Relaxed surfaces of Mg3O3HfTi5N6 (C2/m)

Miller indices refer to the conventional cell with roughly a = 38.6 Å, b = 3.0 Å, c = 6.0 Å, beta = 94.5°. A slab's termination, or an adsorbate's site, needn't be the most stable one. Unless it was free, the lattice is the bulk crystal's, which may come from another functional.

A (100) slab with Mg6O6 beyond the crystal's formula (2 Hf, 12 Mg, 12 N, 12 O and 10 Ti atoms), relaxed in r2SCAN:
48
Lattice="3.0207 0 0 0 6.033 0 0 0 38.4918" pbc="T T F"
Mg 1.51 1.507 7.532
O 0 3.012 7.492
Mg 1.51 4.52 7.533
O 0 6.029 7.49
O 1.51 1.506 9.601
Mg 0 3.012 9.596
O 1.51 4.518 9.602
Mg 0 6.029 9.583
Mg 1.51 1.46 11.684
O 0 3.011 11.691
Mg 1.51 4.563 11.684
O 0 6.028 11.667
N 1.51 1.455 13.857
N 1.51 4.567 13.855
Hf 0 3.012 13.961
Ti 0 6.027 14.051
Ti 1.51 1.473 16.114
N 0 3.012 16.092
Ti 1.51 4.551 16.11
N 0 6.028 16.078
N 1.51 1.504 18.209
Ti 0 3.013 18.166
N 1.51 4.519 18.213
Ti 0 6.027 18.153
Ti 1.51 1.503 20.326
N 0 3.011 20.283
Ti 1.51 4.521 20.339
N 0 6.029 20.279
N 1.51 1.503 22.4
Ti 0 3.043 22.378
N 1.51 4.52 22.414
Ti 0 5.998 22.382
Ti 1.51 4.522 24.441
Hf 1.51 1.503 24.531
N 0 3.06 24.635
N 0 5.981 24.637
O 1.51 1.504 26.801
Mg 0 3.055 26.808
O 1.51 4.52 26.825
Mg 0 5.986 26.808
Mg 1.51 1.503 28.896
O 0 3.009 28.891
Mg 1.51 4.519 28.909
O 0 6.03 28.89
O 1.51 1.503 31
Mg 0 3.008 30.96
O 1.51 4.519 31.001
Mg 0 6.029 30.959

A (100) slab (2 Hf, 6 Mg, 12 N, 6 O and 10 Ti atoms), relaxed in r2SCAN:
36
Lattice="3.0207 0 0 0 6.033 0 0 0 32.238" pbc="T T F"
N 0 3.019 7.477
N 0 6.027 7.477
Ti 1.51 1.506 7.663
Ti 1.51 4.523 7.651
Ti 0 0.028 9.633
N 1.51 1.506 9.637
Ti 0 2.985 9.633
N 1.51 4.523 9.616
Ti 1.51 1.506 11.665
Hf 1.51 4.523 11.758
N 0 0.047 11.871
N 0 2.966 11.871
Mg 0 0.039 14.031
O 1.51 1.506 14.049
Mg 0 2.973 14.031
O 1.51 4.523 14.024
Mg 1.51 1.506 16.119
O 0 3.019 16.119
Mg 1.51 4.523 16.119
O 0 6.026 16.119
Mg 0 0.039 18.207
O 1.51 1.506 18.189
Mg 0 2.973 18.207
O 1.51 4.523 18.214
N 0 0.047 20.367
N 0 2.966 20.367
Hf 1.51 4.523 20.48
Ti 1.51 1.506 20.573
Ti 0 0.028 22.606
N 1.51 1.506 22.601
Ti 0 2.985 22.605
N 1.51 4.523 22.622
Ti 1.51 1.507 24.575
Ti 1.51 4.522 24.587
N 0 3.019 24.761
N 0 6.027 24.761
